Relaxed structures: R-3m PdCoO2(01-15) on Pnnm PtO2(110)

4 cells of PdCoO2(01-15) on 4 of PtO2(110), with [12-3-1] along [1-11]; the film is strained by +3.5% and −3.8% in the plane and +0.7% along its normal. The learned potential PET-MAD placed the film on the substrate, for up to three pairs of terminations. DFT then relaxed up to 6 Å on each side of the interface, with the rest of the substrate held and the rest of the film rigid, and the same atoms of each slab alone.

The interface (24 Co, 160 O, 24 Pd and 56 Pt atoms), relaxed in r2SCAN+rVV10:
264
Lattice="3.1543 6.3826 0 -9.463 6.3826 0 0 0 48" pbc="T T F"
O -3.157 3.169 7.072
O -0.003 3.169 7.072
O -6.312 9.551 7.072
O -3.157 9.551 7.072
O -4.733 5.237 7.993
O -1.579 5.237 7.993
O 1.576 5.237 7.993
O -4.733 11.62 7.993
Pt -0.003 0.066 8.268
O -1.58 1.287 8.278
Pt -4.735 3.268 8.27
Pt -1.58 3.268 8.27
Pt 1.574 3.268 8.27
Pt -6.312 6.449 8.268
Pt -3.157 6.449 8.268
Pt -0.003 6.448 8.268
O -7.889 7.67 8.278
O -4.735 7.67 8.278
O -1.58 7.67 8.278
Pt -4.735 9.65 8.27
O -3.157 3.429 9.526
O -0.003 3.429 9.526
O -6.311 9.812 9.526
O -3.157 9.812 9.526
O -6.309 6.037 10.264
O -3.154 6.037 10.264
O 0 6.037 10.264
O -6.309 12.42 10.264
O -1.578 1.908 11.159
O -7.886 8.29 11.159
O -4.732 8.29 11.159
O -1.578 8.29 11.159
Pt -3.155 3.126 11.48
Pt -0.001 3.126 11.48
Pt -7.886 6.321 11.481
Pt -4.732 6.321 11.481
Pt -1.578 6.321 11.481
Pt 1.577 6.321 11.481
Pt -6.309 9.508 11.48
Pt -3.155 9.508 11.48
O -4.733 4.341 11.788
O -1.579 4.341 11.788
O 1.576 4.341 11.788
O -4.733 10.723 11.788
O 0 0.242 12.693
O -6.309 6.625 12.693
O -3.154 6.625 12.693
O 0 6.625 12.693
O -3.154 2.8 13.462
O 0 2.8 13.462
O -6.309 9.182 13.462
O -3.154 9.182 13.462
O -4.731 5.104 14.354
O -1.577 5.104 14.354
O 1.577 5.104 14.354
O -4.731 11.486 14.354
Pt -1.577 3.125 14.673
Pt -6.309 6.316 14.673
Pt -3.154 6.316 14.673
Pt 0 6.316 14.673
Pt -7.886 9.508 14.673
Pt -4.731 9.508 14.673
Pt -1.577 9.508 14.673
Pt -6.309 12.699 14.673
O -1.577 1.146 14.992
O -7.886 7.529 14.992
O -4.731 7.529 14.992
O -1.577 7.529 14.992
O -3.154 3.45 15.884
O 0 3.45 15.884
O -6.309 9.833 15.884
O -3.154 9.833 15.884
O -6.309 6.008 16.653
O -3.154 6.008 16.653
O 0 6.008 16.653
O -6.309 12.39 16.653
O -1.577 1.929 17.545
O -7.886 8.312 17.545
O -4.731 8.312 17.545
O -1.577 8.312 17.545
Pt -3.154 3.142 17.864
Pt 0 3.142 17.864
Pt -7.886 6.333 17.864
Pt -4.731 6.333 17.864
Pt -1.577 6.333 17.864
Pt 1.577 6.333 17.864
Pt -6.309 9.524 17.864
Pt -3.154 9.524 17.864
O -4.731 4.354 18.183
O -1.577 4.354 18.183
O 1.577 4.354 18.183
O -4.731 10.737 18.183
O 0 0.276 19.075
O -6.309 6.658 19.075
O -3.154 6.658 19.075
O 0 6.658 19.075
O -3.154 2.833 19.845
O 0 2.833 19.845
O -6.309 9.216 19.845
O -3.154 9.216 19.845
O -4.731 5.137 20.737
O -1.577 5.137 20.737
O 1.577 5.137 20.737
O -4.731 11.519 20.737
Pt -1.577 3.158 21.055
Pt -6.309 6.349 21.055
Pt -3.154 6.349 21.055
Pt 0 6.349 21.055
Pt -7.886 9.541 21.055
Pt -4.731 9.541 21.055
Pt -1.577 9.541 21.055
Pt -6.309 12.732 21.055
O -1.577 1.179 21.374
O -7.886 7.562 21.374
O -4.731 7.562 21.374
O -1.577 7.562 21.374
O -3.154 3.483 22.267
O 0 3.483 22.267
O -6.309 9.866 22.267
O -3.154 9.866 22.267
O -6.309 6.041 23.036
O -3.154 6.041 23.036
O 0 6.041 23.036
O -6.309 12.423 23.036
O -1.571 1.95 23.928
O -7.888 8.328 23.933
O -4.743 8.318 23.929
O -1.578 8.328 23.931
Pt -3.142 3.157 24.243
Pt -7.876 6.35 24.24
Pt -4.739 6.341 24.249
Pt -1.585 6.349 24.23
Pt 1.578 6.35 24.229
Pt -3.166 9.528 24.24
Pt 0.003 3.162 24.26
Pt -6.314 9.528 24.258
O 1.581 4.37 24.549
O -4.733 4.358 24.562
O -1.573 4.373 24.552
O -4.733 10.744 24.553
O 0.007 0.304 25.42
O -3.159 6.635 25.436
O -0.015 6.654 25.405
O -6.307 6.628 25.451
O -3.087 2.853 26.219
O -6.347 9.129 26.248
O -3.186 9.16 26.194
O 0.005 2.884 26.265
O -4.745 5.148 27.123
O 1.605 5.111 27.062
O -1.548 5.189 27.116
O -4.737 11.426 27.1
Pt -1.572 9.569 27.337
Pt 0.052 6.364 27.442
Pt -6.281 12.665 27.432
Pt -1.543 3.258 27.487
Pt -3.143 6.324 27.545
Pt -4.765 9.416 27.459
Pt -7.884 9.527 27.502
Pt -6.327 6.236 27.643
O -1.507 1.232 27.842
O -1.542 7.568 27.843
O -7.919 7.478 28
O -4.727 7.463 28.088
O -3.223 3.545 28.627
O -3.129 9.563 28.607
O 0.076 3.733 28.689
O -6.339 9.638 28.758
Pd 0.993 7.05 29.704
Pd -6.809 4.674 29.807
Pd -1.043 8.774 29.922
Pd -5.978 12.379 29.903
O -3.818 5.693 30.525
O 0.995 2.37 30.584
O -1.509 3.994 30.618
Co 0.356 4.086 30.622
O -6.113 7.318 30.561
Co -6.582 9.104 30.613
Co -4.287 7.485 30.661
Co -1.992 5.757 30.76
O -4.692 9.369 30.814
O -7.155 10.89 30.79
O -0.097 5.937 30.873
O -2.355 7.626 30.858
Pd -4.813 4.465 31.687
Pd -0.082 1.294 31.81
Pd -2.462 2.8 31.791
Pd -7.151 6.165 31.805
O 0.547 4.306 32.541
O -4.191 7.562 32.529
O -6.539 9.153 32.53
O -1.845 5.923 32.602
Co 0.051 6.103 32.721
Co -2.307 7.738 32.715
Co -4.653 9.377 32.68
Co -7.035 10.951 32.675
O -2.751 9.57 32.832
O -5.125 11.2 32.837
O 1.934 6.375 32.852
O -0.417 7.922 32.874
Pd -0.516 3.116 33.736
Pd -2.901 4.697 33.734
Pd -5.231 6.322 33.714
Pd -7.593 7.951 33.749
O 0.164 6.227 34.609
O -2.214 7.837 34.606
O -4.572 9.436 34.587
O -6.933 11.021 34.582
Co 2.049 6.45 34.729
Co -0.322 8.035 34.739
Co -2.683 9.65 34.724
Co -5.045 11.251 34.72
O -1.586 1.879 34.872
O -3.951 3.468 34.872
O -6.301 5.086 34.862
O -8.671 6.685 34.868
Pd 1.469 3.41 35.748
Pd -0.897 5.006 35.748
Pd -3.263 6.601 35.748
Pd -5.628 8.197 35.748
O 2.143 6.539 36.611
O -0.223 8.135 36.611
O -2.589 9.73 36.611
O -4.955 11.326 36.611
Co -1.485 1.969 36.76
Co -3.851 3.564 36.76
Co -6.216 5.16 36.76
Co -8.582 6.756 36.76
O 0.399 2.174 36.891
O -1.967 3.77 36.891
O -4.333 5.366 36.891
O -6.698 6.961 36.891
Pd 1.075 5.302 37.744
Pd -1.29 6.898 37.744
Pd -3.656 8.493 37.744
Pd -6.022 10.089 37.744
O -1.396 2.041 38.653
O -3.762 3.636 38.653
O -6.128 5.232 38.653
O -8.493 6.827 38.653
Co 0.498 2.257 38.797
Co -1.868 3.853 38.797
Co -4.234 5.449 38.797
Co -6.599 7.044 38.797
O 0.013 4.06 38.885
O -2.353 5.655 38.885
O -4.718 7.251 38.885
O -7.084 8.847 38.885
Pd 0.647 7.147 39.731
Pd -1.719 8.743 39.731
Pd -4.085 10.339 39.731
Pd -6.45 11.934 39.731
O 0.647 2.409 40.655
O -1.718 4.005 40.655
Co 0.159 4.223 40.698
O -4.084 5.6 40.655
Co -2.207 5.818 40.698
O -6.45 7.196 40.655
Co -4.573 7.414 40.698
Co -6.939 9.009 40.698
O 2 4.378 40.918
O -0.366 5.974 40.918
O -2.732 7.57 40.918
O -5.098 9.165 40.918

The strained slab of R-3m PdCoO2(01-15) alone (24 Co, 48 O and 24 Pd atoms), relaxed in r2SCAN+rVV10:
96
Lattice="3.1543 6.3826 0 -9.463 6.3826 0 0 0 25.6" pbc="T T F"
Pd 1.053 7.393 7.264
Pd -1.313 8.988 7.265
Pd -3.679 10.584 7.265
Pd -6.044 12.18 7.265
O 0.903 2.393 7.952
O -1.462 3.989 7.952
O -3.828 5.584 7.952
O -6.194 7.18 7.952
Co 0.383 4.147 8.147
Co -1.983 5.742 8.147
Co -4.348 7.338 8.147
Co -6.714 8.934 8.147
O -0.08 5.989 8.205
O -2.446 7.584 8.205
O -4.811 9.18 8.205
O -7.177 10.775 8.205
Pd -0.121 1.222 9.158
Pd -2.486 2.817 9.158
Pd -4.852 4.413 9.158
Pd -7.218 6.009 9.158
O 0.523 4.305 9.983
O -1.843 5.901 9.983
O -4.208 7.497 9.983
O -6.574 9.092 9.983
Co 0.045 6.113 10.105
Co -2.321 7.708 10.105
Co -4.686 9.304 10.105
Co -7.052 10.9 10.105
O 1.938 6.332 10.251
O -0.428 7.928 10.251
O -2.794 9.523 10.251
O -5.16 11.119 10.251
Pd -0.537 3.075 11.133
Pd -2.903 4.67 11.133
Pd -5.269 6.266 11.133
Pd -7.634 7.862 11.133
O 0.14 6.195 11.997
O -2.225 7.791 11.997
O -4.591 9.386 11.997
O -6.957 10.982 11.997
Co 2.029 6.411 12.133
Co -0.337 8.006 12.133
Co -2.703 9.602 12.133
Co -5.069 11.197 12.133
O -1.601 1.84 12.27
O -3.966 3.436 12.27
O -6.332 5.032 12.27
O -8.698 6.627 12.27
Pd 1.448 3.364 13.151
Pd -0.918 4.959 13.151
Pd -3.284 6.555 13.151
Pd -5.65 8.15 13.151
O 2.121 6.492 14.014
O -0.244 8.088 14.014
O -2.61 9.684 14.014
O -4.976 11.279 14.014
Co -1.506 1.922 14.163
Co -3.872 3.518 14.163
Co -6.238 5.113 14.163
Co -8.603 6.709 14.163
O 0.378 2.128 14.294
O -1.988 3.723 14.294
O -4.354 5.319 14.294
O -6.72 6.915 14.294
Pd 1.054 5.255 15.147
Pd -1.312 6.851 15.147
Pd -3.677 8.446 15.147
Pd -6.043 10.042 15.147
O -1.417 1.994 16.056
O -3.783 3.589 16.056
O -6.149 5.185 16.056
O -8.515 6.781 16.056
Co 0.477 2.211 16.2
Co -1.889 3.806 16.2
Co -4.255 5.402 16.2
Co -6.621 6.997 16.2
O -0.008 4.013 16.288
O -2.374 5.609 16.288
O -4.74 7.205 16.288
O -7.106 8.8 16.288
Pd 0.626 7.101 17.134
Pd -1.74 8.696 17.134
Pd -4.106 10.292 17.134
Pd -6.472 11.888 17.134
O 0.626 2.362 18.058
O -1.739 3.958 18.058
Co 0.137 4.176 18.101
O -4.105 5.554 18.058
Co -2.229 5.771 18.101
O -6.471 7.149 18.058
Co -4.594 7.367 18.101
Co -6.96 8.963 18.101
O 1.978 4.332 18.321
O -0.388 5.927 18.321
O -2.753 7.523 18.321
O -5.119 9.119 18.321

The interface (24 Co, 160 O, 24 Pd and 56 Pt atoms), relaxed in r2SCAN+rVV10:
264
Lattice="3.1543 6.3826 0 -9.463 6.3826 0 0 0 48" pbc="T T F"
O -3.157 3.169 7.016
O -0.003 3.169 7.016
O -6.312 9.551 7.016
O -3.157 9.551 7.016
O -4.733 5.237 7.937
O -1.579 5.237 7.937
O 1.576 5.237 7.937
O -4.733 11.62 7.937
Pt -0.003 0.066 8.212
O -1.58 1.287 8.222
Pt -4.735 3.268 8.214
Pt -1.58 3.268 8.214
Pt 1.574 3.268 8.214
Pt -6.312 6.449 8.212
Pt -3.157 6.449 8.212
Pt -0.003 6.448 8.212
O -7.889 7.67 8.222
O -4.735 7.67 8.222
O -1.58 7.67 8.222
Pt -4.735 9.65 8.214
O -3.157 3.429 9.47
O -0.003 3.429 9.47
O -6.311 9.812 9.47
O -3.157 9.812 9.47
O -6.309 6.037 10.208
O -3.154 6.037 10.208
O 0 6.037 10.208
O -6.309 12.42 10.208
O -1.578 1.908 11.103
O -7.886 8.29 11.103
O -4.732 8.29 11.103
O -1.578 8.29 11.103
Pt -3.155 3.126 11.424
Pt -0.001 3.126 11.424
Pt -7.886 6.321 11.425
Pt -4.732 6.321 11.425
Pt -1.578 6.321 11.425
Pt 1.577 6.321 11.425
Pt -6.309 9.508 11.424
Pt -3.155 9.508 11.424
O -4.733 4.341 11.732
O -1.579 4.341 11.732
O 1.576 4.341 11.732
O -4.733 10.723 11.732
O 0 0.242 12.637
O -6.309 6.625 12.637
O -3.154 6.625 12.637
O 0 6.625 12.637
O -3.154 2.8 13.406
O 0 2.8 13.406
O -6.309 9.182 13.406
O -3.154 9.182 13.406
O -4.731 5.104 14.298
O -1.577 5.104 14.298
O 1.577 5.104 14.298
O -4.731 11.486 14.298
Pt -1.577 3.125 14.617
Pt -6.309 6.316 14.617
Pt -3.154 6.316 14.617
Pt 0 6.316 14.617
Pt -7.886 9.508 14.617
Pt -4.731 9.508 14.617
Pt -1.577 9.508 14.617
Pt -6.309 12.699 14.617
O -1.577 1.146 14.936
O -7.886 7.529 14.936
O -4.731 7.529 14.936
O -1.577 7.529 14.936
O -3.154 3.45 15.828
O 0 3.45 15.828
O -6.309 9.833 15.828
O -3.154 9.833 15.828
O -6.309 6.008 16.597
O -3.154 6.008 16.597
O 0 6.008 16.597
O -6.309 12.39 16.597
O -1.577 1.929 17.489
O -7.886 8.312 17.489
O -4.731 8.312 17.489
O -1.577 8.312 17.489
Pt -3.154 3.142 17.808
Pt 0 3.142 17.808
Pt -7.886 6.333 17.808
Pt -4.731 6.333 17.808
Pt -1.577 6.333 17.808
Pt 1.577 6.333 17.808
Pt -6.309 9.524 17.808
Pt -3.154 9.524 17.808
O -4.731 4.354 18.127
O -1.577 4.354 18.127
O 1.577 4.354 18.127
O -4.731 10.737 18.127
O 0 0.276 19.019
O -6.309 6.658 19.019
O -3.154 6.658 19.019
O 0 6.658 19.019
O -3.154 2.833 19.788
O 0 2.833 19.788
O -6.309 9.216 19.788
O -3.154 9.216 19.788
O -4.731 5.137 20.681
O -1.577 5.137 20.681
O 1.577 5.137 20.681
O -4.731 11.519 20.681
Pt -1.577 3.158 20.999
Pt -6.309 6.349 20.999
Pt -3.154 6.349 20.999
Pt 0 6.349 20.999
Pt -7.886 9.541 20.999
Pt -4.731 9.541 20.999
Pt -1.577 9.541 20.999
Pt -6.309 12.732 20.999
O -1.577 1.179 21.318
O -7.886 7.562 21.318
O -4.731 7.562 21.318
O -1.577 7.562 21.318
O -3.154 3.483 22.21
O 0 3.483 22.21
O -6.309 9.866 22.21
O -3.154 9.866 22.21
O -6.309 6.041 22.98
O -3.154 6.041 22.98
O 0 6.041 22.98
O -6.309 12.423 22.98
O -1.59 1.923 23.871
O -7.885 8.303 23.879
O -4.723 8.311 23.866
O -1.585 8.316 23.889
Pt -3.158 3.14 24.193
Pt -0.012 3.135 24.166
Pt -7.877 6.321 24.197
Pt -4.722 6.338 24.191
Pt -1.587 6.342 24.196
Pt 1.572 6.324 24.198
Pt -6.302 9.51 24.175
Pt -3.155 9.53 24.196
O 1.578 4.338 24.484
O -4.727 4.36 24.528
O -1.581 4.352 24.477
O -4.733 10.729 24.491
O 0.003 0.259 25.391
O -6.285 6.601 25.425
O -3.172 6.586 25.38
O 0.007 6.605 25.435
O -0.049 2.828 26.103
O -6.27 9.142 26.122
O -3.164 2.78 26.157
O -3.155 9.232 26.169
O -1.588 5.12 27.018
O 1.589 5.134 27.02
O -4.71 11.512 27.04
O -4.688 5.129 27.24
Pt -7.896 9.523 27.241
Pt -1.624 3.147 27.352
Pt -4.694 9.529 27.39
Pt -1.571 9.54 27.387
Pt -6.303 12.714 27.389
Pt -6.294 6.335 27.505
Pt 0.006 6.32 27.462
Pt -3.079 6.291 27.556
O -7.903 7.545 27.736
O -1.55 7.554 27.689
O -1.557 1.159 27.828
O -4.664 7.535 28.048
O 0.023 3.641 28.356
O -6.4 9.667 28.442
O -3.192 3.286 28.598
O -3.114 9.857 28.583
O -0.245 6.092 29.566
Co -2.246 5.929 29.938
O -2.656 7.689 30.03
Co 0.198 4.233 30.056
O 2.046 4.584 30.082
Co -4.506 7.539 30.105
O -1.634 4.153 30.241
O -4.057 5.688 30.224
O -6.362 7.333 30.197
Co -6.788 9.203 30.171
O -4.956 9.307 30.174
O 0.761 2.488 30.305
Pd 0.787 7.328 30.915
Pd -1.566 8.866 31.122
Pd -3.927 10.495 31.226
Pd -6.388 12.144 31.192
O -2.2 5.818 31.937
O 0.128 4.25 31.966
O -4.575 7.407 31.965
O -6.965 9.002 32.028
Co 0.625 2.427 32.102
Co -1.75 4.016 32.052
Co -4.089 5.61 32.063
Co -6.47 7.202 32.074
O -1.299 2.174 32.181
O -3.633 3.785 32.2
O -5.971 5.404 32.228
O -8.364 6.996 32.233
Pd 1.171 5.474 33.104
Pd -1.158 7.036 33.082
Pd -3.518 8.633 33.114
Pd -5.897 10.243 33.137
O 0.51 2.333 33.994
O -1.838 3.926 33.963
O -4.192 5.523 33.975
O -6.564 7.123 33.974
Co -1.37 2.116 34.088
Co -3.719 3.714 34.091
Co -6.076 5.319 34.1
Co -8.454 6.914 34.103
O 2.264 6.691 34.241
O -0.101 8.28 34.232
O -2.457 9.881 34.24
O -4.818 11.485 34.243
Pd 1.584 3.568 35.114
Pd -0.781 5.164 35.114
Pd -3.147 6.76 35.114
Pd -5.513 8.355 35.114
O -1.452 2.036 35.986
O -3.817 3.632 35.986
O -6.183 5.227 35.986
O -8.549 6.823 35.986
Co 2.175 6.605 36.122
Co -0.19 8.201 36.122
Co -2.556 9.796 36.122
Co -4.922 11.392 36.122
O 0.286 6.393 36.27
O -2.079 7.989 36.27
O -4.445 9.584 36.27
O -6.811 11.18 36.27
Pd -0.387 3.274 37.12
Pd -2.753 4.869 37.12
Pd -5.118 6.465 37.12
Pd -7.484 8.061 37.12
O 2.087 6.532 38.005
O -0.279 8.127 38.005
O -2.645 9.723 38.005
O -5.01 11.319 38.005
Co 0.197 6.314 38.157
Co -2.168 7.909 38.157
Co -4.534 9.505 38.157
Co -6.9 11.101 38.157
O 0.674 4.503 38.286
O -1.691 6.098 38.286
O -4.057 7.694 38.286
O -6.423 9.29 38.286
Pd 0.025 1.438 39.095
Pd -2.34 3.034 39.095
Pd -4.706 4.63 39.095
Pd -7.072 6.225 39.095
Co 0.53 4.345 40.125
Co -1.835 5.94 40.125
O 0.073 6.185 40.058
Co -4.201 7.536 40.125
O -2.292 7.78 40.058
Co -6.567 9.132 40.125
O -4.658 9.376 40.058
O -7.024 10.972 40.058
O 1.052 2.592 40.335
O -1.314 4.188 40.335
O -3.679 5.783 40.335
O -6.045 7.379 40.335
Pd 1.186 7.605 40.981
Pd -1.179 9.201 40.981
Pd -3.545 10.796 40.981
Pd -5.911 12.392 40.981

The strained slab of R-3m PdCoO2(01-15) alone (24 Co, 48 O and 24 Pd atoms), relaxed in r2SCAN+rVV10:
96
Lattice="3.1543 6.3826 0 -9.463 6.3826 0 0 0 25.6" pbc="T T F"
O 2.121 4.51 7.297
O -0.244 6.106 7.297
O -2.61 7.702 7.297
O -4.976 9.297 7.297
O 0.762 2.525 7.546
O -1.604 4.12 7.546
Co 0.278 4.349 7.492
O -3.969 5.716 7.546
Co -2.088 5.945 7.492
O -6.335 7.311 7.546
Co -4.454 7.541 7.493
Co -6.819 9.136 7.492
Pd 0.772 7.295 8.461
Pd -1.594 8.89 8.461
Pd -3.96 10.486 8.461
Pd -6.325 12.082 8.461
O 0.153 4.205 9.313
O -2.213 5.801 9.313
O -4.579 7.396 9.313
O -6.945 8.992 9.313
Co 0.631 2.398 9.404
Co -1.735 3.994 9.404
Co -4.101 5.589 9.404
Co -6.466 7.185 9.404
O -1.263 2.18 9.55
O -3.628 3.775 9.55
O -5.994 5.371 9.55
O -8.36 6.967 9.55
Pd 1.21 5.44 10.442
Pd -1.156 7.036 10.442
Pd -3.522 8.631 10.442
Pd -5.888 10.227 10.442
O 0.533 2.315 11.309
O -1.833 3.91 11.31
O -4.199 5.506 11.309
O -6.565 7.102 11.31
Co -1.351 2.105 11.431
Co -3.717 3.7 11.431
Co -6.082 5.296 11.431
Co -8.448 6.892 11.431
O 2.275 6.673 11.574
O -0.091 8.268 11.574
O -2.456 9.864 11.574
O -4.822 11.46 11.574
Pd 1.588 3.549 12.45
Pd -0.778 5.144 12.45
Pd -3.144 6.74 12.45
Pd -5.51 8.336 12.45
O -1.448 2.017 13.322
O -3.814 3.612 13.322
O -6.18 5.208 13.322
O -8.545 6.804 13.322
Co 2.179 6.586 13.459
Co -0.187 8.181 13.459
Co -2.553 9.777 13.459
Co -4.918 11.373 13.459
O 0.29 6.374 13.607
O -2.076 7.969 13.607
O -4.442 9.565 13.607
O -6.808 11.161 13.607
Pd -0.383 3.254 14.457
Pd -2.749 4.85 14.457
Pd -5.115 6.446 14.457
Pd -7.481 8.041 14.457
O 2.09 6.512 15.341
O -0.276 8.108 15.341
O -2.641 9.704 15.341
O -5.007 11.299 15.341
Co 0.201 6.295 15.494
Co -2.165 7.89 15.494
Co -4.531 9.486 15.494
Co -6.896 11.082 15.494
O 0.678 4.484 15.622
O -1.688 6.079 15.622
O -4.054 7.675 15.622
O -6.42 9.271 15.622
Pd 0.029 1.419 16.431
Pd -2.337 3.015 16.431
Pd -4.703 4.61 16.431
Pd -7.068 6.206 16.431
O 0.077 6.165 17.395
O -2.289 7.761 17.395
O -4.655 9.357 17.395
O -7.021 10.952 17.395
Co 0.534 4.325 17.462
Co -1.832 5.921 17.462
Co -4.198 7.517 17.462
Co -6.563 9.112 17.462
O 1.055 2.572 17.672
O -1.31 4.168 17.672
O -3.676 5.764 17.672
O -6.042 7.359 17.672
Pd 1.19 7.586 18.317
Pd -1.176 9.182 18.317
Pd -3.542 10.777 18.317
Pd -5.907 12.373 18.317
